Relaxed point defects in MgCdZn2O4 (I-42m)

Each is one defect in a periodic cell, named by the atoms that it adds and removes. Nearby atoms may have rearranged, and its site needn't be the most stable one. Unless it was free, the lattice is the bulk crystal's, which may come from another functional.

In in place of one Zn atom (Cd10InMg10O40Zn19, charge +1), relaxed in r2SCAN:
80
Lattice="-4.715 0 9.1932 -9.43 4.715 0 -7.0725 -7.0725 -4.5966" pbc="T T T"
O -12.846 -3.452 -3.388
O -15.366 -1.308 -3.43
Zn -11.775 -4.72 -2.297
In -7.067 -4.71 -2.296
Zn -14.093 -2.402 -2.287
Zn -9.484 -2.314 -2.282
Zn -11.796 0.008 -2.303
O -8.379 -5.84 -1.159
O -15.213 -3.632 -1.227
O -10.492 -3.643 -1.224
O -5.758 -3.575 -1.166
O -13.083 -1.07 -1.233
O -8.352 -1.09 -1.228
O -3.611 -1.066 -1.207
O -10.514 1.063 -1.226
Mg -9.47 -4.719 0.045
Cd -11.79 -2.354 -0.005
Mg -14.099 0.012 0.034
Mg -9.429 -0.001 -0.002
Mg -4.699 -0.002 0.016
Cd -7.065 2.334 -0.004
Cd -11.756 2.364 0.008
Cd -16.482 -2.428 0.075
Cd -7.091 -2.29 0.083
O -10.528 -5.807 1.247
O -13.066 -3.634 1.222
O -8.361 -3.64 1.224
O -15.218 -1.066 1.203
O -10.508 -1.08 1.217
O -13.044 1.1 1.238
O -8.35 1.069 1.226
O -3.611 1.078 1.236
O -10.483 3.659 1.241
O -5.768 -1.056 1.258
Zn -11.799 -4.709 2.302
Zn -18.878 -2.385 2.29
Zn -4.707 -2.359 2.312
Zn -14.14 -2.348 2.283
Zn -9.435 -2.344 2.296
Zn -2.386 -0.051 2.296
Zn -16.495 0.002 2.28
Zn -11.768 0.011 2.297
Zn -7.072 0.013 2.319
Zn -9.415 2.353 2.297
O -15.441 -3.422 3.331
O -17.572 -1.303 3.328
O -12.875 -1.261 3.348
O -12.854 -5.996 3.381
O -10.72 -3.429 3.37
O -8.152 -1.283 3.369
O -15.438 1.28 3.359
O -10.695 1.282 3.371
O -5.984 1.289 3.374
O -12.867 3.425 3.394
Cd -14.203 -4.731 4.521
Cd -9.369 -4.692 4.51
Mg -16.508 -2.362 4.574
Mg -7.072 -2.357 4.592
Mg -11.791 -2.317 4.556
Cd -14.161 0.002 4.583
Cd -9.426 -0.002 4.6
Cd -4.729 -0.009 4.605
Mg -11.793 2.329 4.598
Mg -7.065 2.352 4.6
O -12.917 -3.4 5.764
O -8.163 -3.433 5.818
O -15.45 -1.275 5.806
O -10.711 -1.3 5.822
O -5.997 -1.298 5.828
O -12.866 1.25 5.818
O -8.14 1.274 5.825
O -10.731 3.397 5.834
Zn -9.381 -2.301 6.884
Zn -11.781 -0.008 6.892
Zn -7.056 -0.003 6.887
Zn -14.147 2.325 6.883
Zn -9.442 2.325 6.893
O -10.498 1.05 7.974
O -13.065 3.598 7.956
Mg -14.134 4.676 9.155

In in place of one Zn atom (Cd10InMg10O40Zn19, charge +1), relaxed in HSE06:
80
Lattice="-4.715 0 9.1932 -9.43 4.715 0 -7.0725 -7.0725 -4.5966" pbc="T T T"
O -12.849 -3.455 -3.394
O -15.372 -1.299 -3.429
Zn -11.778 -4.723 -2.295
In -7.067 -4.711 -2.298
Zn -14.092 -2.402 -2.289
Zn -9.481 -2.314 -2.287
Zn -11.795 0.008 -2.303
O -8.368 -5.832 -1.165
O -15.216 -3.628 -1.22
O -10.494 -3.638 -1.221
O -5.77 -3.584 -1.165
O -13.078 -1.075 -1.227
O -8.35 -1.095 -1.219
O -3.611 -1.072 -1.201
O -10.516 1.071 -1.221
Mg -9.466 -4.715 0.041
Cd -11.788 -2.356 -0.005
Mg -14.101 0.009 0.033
Mg -9.431 0.001 -0.002
Mg -4.7 -0.002 0.014
Cd -7.064 2.334 -0.004
Cd -11.758 2.363 0.009
Cd -16.484 -2.426 0.069
Cd -7.089 -2.291 0.081
O -10.525 -5.809 1.235
O -13.062 -3.632 1.214
O -8.354 -3.635 1.217
O -15.223 -1.07 1.195
O -10.513 -1.083 1.21
O -13.045 1.103 1.23
O -8.349 1.075 1.219
O -3.608 1.083 1.227
O -10.49 3.656 1.236
O -5.773 -1.059 1.251
Zn -11.796 -4.713 2.295
Zn -18.874 -2.383 2.292
Zn -4.711 -2.362 2.315
Zn -14.139 -2.348 2.281
Zn -9.436 -2.345 2.296
Zn -16.494 -0.002 2.282
Zn -11.771 0.011 2.295
Zn -7.074 0.014 2.318
Zn -2.389 -0.049 2.296
Zn -9.419 2.351 2.302
O -15.434 -3.426 3.341
O -17.574 -1.298 3.342
O -12.857 -5.993 3.388
O -10.715 -3.436 3.375
O -12.877 -1.259 3.356
O -8.156 -1.278 3.376
O -15.435 1.274 3.37
O -10.695 1.276 3.38
O -5.983 1.285 3.382
O -12.87 3.428 3.4
Cd -14.2 -4.731 4.523
Cd -9.37 -4.693 4.515
Mg -16.505 -2.363 4.576
Mg -7.073 -2.357 4.592
Mg -11.788 -2.319 4.554
Cd -14.157 0.003 4.585
Cd -9.427 -0.002 4.601
Cd -4.728 -0.008 4.604
Mg -11.794 2.33 4.6
Mg -7.067 2.352 4.6
O -12.909 -3.409 5.763
O -8.168 -3.436 5.813
O -15.444 -1.271 5.798
O -10.71 -1.298 5.817
O -5.994 -1.292 5.82
O -12.869 1.249 5.815
O -8.145 1.27 5.819
O -10.724 3.404 5.825
Zn -9.384 -2.305 6.885
Zn -11.785 -0.011 6.896
Zn -7.058 -0.005 6.889
Zn -14.143 2.333 6.884
Zn -9.439 2.329 6.893
O -10.501 1.055 7.979
O -13.058 3.602 7.967
Mg -14.137 4.677 9.157

In in place of one Zn atom (Cd10InMg10O40Zn19, atomic moments summing to 0.5 μB), relaxed in HSE06:
80
Lattice="-4.715 0 9.1932 -9.43 4.715 0 -7.0725 -7.0725 -4.5966" pbc="T T T"
O -12.845 -3.456 -3.393
O -15.37 -1.314 -3.432
Zn -11.776 -4.724 -2.294
In -7.069 -4.714 -2.3
Zn -14.092 -2.402 -2.289
Zn -9.478 -2.315 -2.288
Zn -11.798 0.008 -2.303
O -8.382 -5.837 -1.159
O -15.213 -3.633 -1.217
O -10.494 -3.638 -1.219
O -5.759 -3.583 -1.164
O -13.076 -1.075 -1.224
O -8.354 -1.087 -1.217
O -3.615 -1.069 -1.205
O -10.516 1.072 -1.221
Mg -9.467 -4.713 0.044
Cd -11.786 -2.354 -0.002
Mg -14.101 0.006 0.034
Mg -9.431 0.006 -0.001
Mg -4.705 -0.002 0.01
Cd -7.062 2.337 -0.004
Cd -11.763 2.364 0.006
Cd -16.484 -2.421 0.063
Cd -7.09 -2.299 0.07
O -10.524 -5.809 1.238
O -13.061 -3.633 1.216
O -8.356 -3.636 1.221
O -15.22 -1.072 1.2
O -10.509 -1.077 1.211
O -5.776 -1.06 1.246
O -13.046 1.101 1.231
O -8.348 1.077 1.219
O -3.616 1.077 1.226
O -10.491 3.652 1.233
Zn -11.794 -4.713 2.299
Zn -18.87 -2.383 2.293
Zn -14.139 -2.351 2.285
Zn -4.716 -2.362 2.312
Zn -9.435 -2.343 2.297
Zn -16.496 -0.003 2.284
Zn -11.77 0.014 2.295
Zn -7.072 0.015 2.315
Zn -2.389 -0.049 2.296
Zn -9.418 2.354 2.302
O -15.434 -3.428 3.345
O -17.573 -1.299 3.344
O -12.856 -5.997 3.385
O -10.714 -3.432 3.375
O -12.875 -1.257 3.354
O -8.154 -1.275 3.376
O -15.436 1.275 3.371
O -10.694 1.279 3.381
O -5.983 1.284 3.385
O -12.872 3.422 3.398
Cd -14.196 -4.733 4.531
Cd -9.376 -4.697 4.522
Mg -16.504 -2.363 4.578
Mg -7.072 -2.355 4.59
Mg -11.787 -2.317 4.553
Cd -14.158 0.001 4.585
Cd -9.426 -0.001 4.602
Cd -4.724 -0.009 4.604
Mg -11.793 2.332 4.599
Mg -7.064 2.353 4.602
O -12.912 -3.397 5.76
O -8.163 -3.433 5.809
O -15.447 -1.27 5.8
O -10.711 -1.294 5.815
O -5.994 -1.292 5.817
O -12.869 1.251 5.811
O -8.142 1.273 5.818
O -10.723 3.403 5.824
Zn -9.387 -2.309 6.883
Zn -11.787 -0.01 6.895
Zn -7.058 -0.005 6.888
Zn -14.144 2.332 6.882
Zn -9.437 2.331 6.893
O -10.503 1.056 7.976
O -13.06 3.6 7.963
Mg -14.139 4.674 9.156
